Relaxed structures: VSe2

The amount of I in a sheet of VSe2 was varied, by putting it in place of one Se atom in cells of 36, 21 and 12 atoms. In each cell the atoms and the in-plane lattice relaxed.

A sheet of VSe2, spin-polarized, relaxed in r2SCAN:
3
Lattice="3.3469 0 0 -1.6734 2.8985 0 0 0 16.1992" pbc="T T F"
Se 1.673 0.966 6.519
V 0 0 8.1
Se 1.673 0.966 9.681

I substituting for Se in a sheet of VSe2, 4.17% I, spin-polarized, relaxed in r2SCAN:
36
Lattice="0 11.6962 0 -10.1292 -5.8481 0 0 0 16.1992" pbc="T T F"
Se -3.394 -1.959 6.494
Se -10.114 -1.944 6.519
Se -6.768 -1.944 6.519
Se -8.441 0.995 6.494
Se -5.065 0.975 6.485
Se -1.686 0.959 6.519
Se -6.74 3.909 6.519
Se -3.359 3.889 6.494
Se -5.067 6.807 6.519
Se -1.688 6.823 6.485
Se -0.012 9.757 6.519
Se -8.441 -4.873 6.7
V -5.065 -2.924 8.077
V -8.441 -2.842 8.141
V -6.749 0.022 8.066
V -3.397 -0.008 8.066
V -0.071 -0.041 8.141
V -8.441 2.924 8.077
V -5.047 2.91 8.066
V -1.688 2.924 8.077
V -6.682 5.807 8.141
V -3.355 5.84 8.066
V -0.003 5.87 8.066
V -1.706 8.758 8.066
Se -3.378 -1.95 9.643
Se -8.441 0.977 9.643
Se -5.065 0.975 9.642
Se -3.375 3.898 9.643
Se -1.688 6.823 9.642
Se -6.712 -1.894 9.665
Se -1.756 0.983 9.665
Se -6.726 3.836 9.665
Se -0.041 3.954 9.665
Se -4.997 6.831 9.665
Se -0.027 9.684 9.665
I -8.441 -4.873 10.065

I substituting for Se in a sheet of VSe2, 4.17% I, spin-polarized, relaxed in PBEsol:
36
Lattice="0 11.3655 0 -9.8428 -5.6827 0 0 0 16.1992" pbc="T T F"
Se -9.825 -1.893 6.507
Se -6.58 -1.893 6.507
Se -3.301 -1.906 6.483
Se -4.921 0.947 6.472
Se -1.632 0.931 6.507
Se -8.202 0.971 6.483
Se -6.552 3.804 6.507
Se -3.26 3.777 6.483
Se -4.93 6.614 6.507
Se -1.64 6.63 6.472
Se -0.01 9.486 6.507
Se -8.202 -4.736 6.651
V -8.202 -2.775 8.135
V -4.928 -2.845 8.084
V -6.56 0.019 8.069
V -3.299 -0.008 8.069
V -0.057 -0.033 8.135
V -8.202 2.849 8.084
V -4.906 2.83 8.069
V -1.634 2.837 8.084
V -6.505 5.65 8.135
V -3.263 5.675 8.069
V -0.002 5.702 8.069
V -1.656 8.513 8.069
Se -3.286 -1.897 9.664
Se -6.53 -1.841 9.684
Se -4.921 0.947 9.664
Se -1.702 0.948 9.684
Se -8.202 0.953 9.664
Se -6.532 3.734 9.684
Se -3.275 3.785 9.664
Se -0.032 3.841 9.684
Se -4.86 6.631 9.684
Se -1.64 6.63 9.664
Se -0.03 9.417 9.684
I -8.202 -4.736 10.003

I substituting for Se in a sheet of VSe2, 7.14% I, spin-polarized, relaxed in r2SCAN:
21
Lattice="-8.4931 2.9421 0 1.6986 -8.8263 0 0 0 16.1992" pbc="T T F"
Se 0.006 -7.855 6.498
Se -1.692 -4.924 6.5
Se -3.408 -1.962 6.498
Se -0.021 -1.957 6.5
Se -6.78 -1.946 6.5
Se -5.09 0.99 6.498
Se -5.096 -4.904 6.672
V -3.33 -5.927 8.108
V 0.019 -5.888 8.056
V -1.711 -2.957 8.056
V -5.092 -2.862 8.108
V -6.801 0.018 8.056
V -3.397 0 8.059
V -0.071 -0.037 8.108
Se -0.048 -7.827 9.642
Se -1.647 -4.904 9.639
Se -0.026 -2.006 9.639
Se -6.82 -1.916 9.639
Se -3.357 -1.93 9.642
Se -5.088 0.93 9.642
I -5.096 -4.904 10.03

I substituting for Se in a sheet of VSe2, 7.14% I, spin-polarized, relaxed in PBEsol:
21
Lattice="-8.2218 2.8481 0 1.6444 -8.5444 0 0 0 16.1992" pbc="T T F"
Se 0.011 -7.605 6.487
Se -1.642 -4.764 6.49
Se -6.564 -1.888 6.49
Se -3.303 -1.903 6.487
Se -0.016 -1.893 6.49
Se -4.93 0.964 6.487
Se -4.933 -4.747 6.62
V -3.235 -5.728 8.105
V 0.016 -5.699 8.067
V -1.655 -2.861 8.067
V -4.932 -2.786 8.105
V -6.583 0.016 8.067
V -3.289 0 8.061
V -0.055 -0.03 8.105
Se -0.042 -7.587 9.666
Se -1.597 -4.752 9.667
Se -6.597 -1.855 9.667
Se -3.261 -1.867 9.666
Se -0.028 -1.937 9.667
Se -4.92 0.909 9.666
I -4.933 -4.747 9.966

I substituting for Se in a sheet of VSe2, 12.5% I, spin-polarized, relaxed in PBEsol:
12
Lattice="6.6063 0 0 -3.3032 5.7213 0 0 0 16.1992" pbc="T T F"
Se 4.955 0.945 6.484
Se 0.007 3.818 6.484
Se 3.296 3.818 6.484
Se 1.652 0.954 6.576
V -1.652 2.861 8.055
V 1.652 2.908 8.077
V 0.041 5.697 8.077
V 3.262 5.697 8.077
Se 4.955 0.961 9.651
Se -0.007 3.81 9.651
Se 3.31 3.81 9.651
I 1.652 0.954 9.926
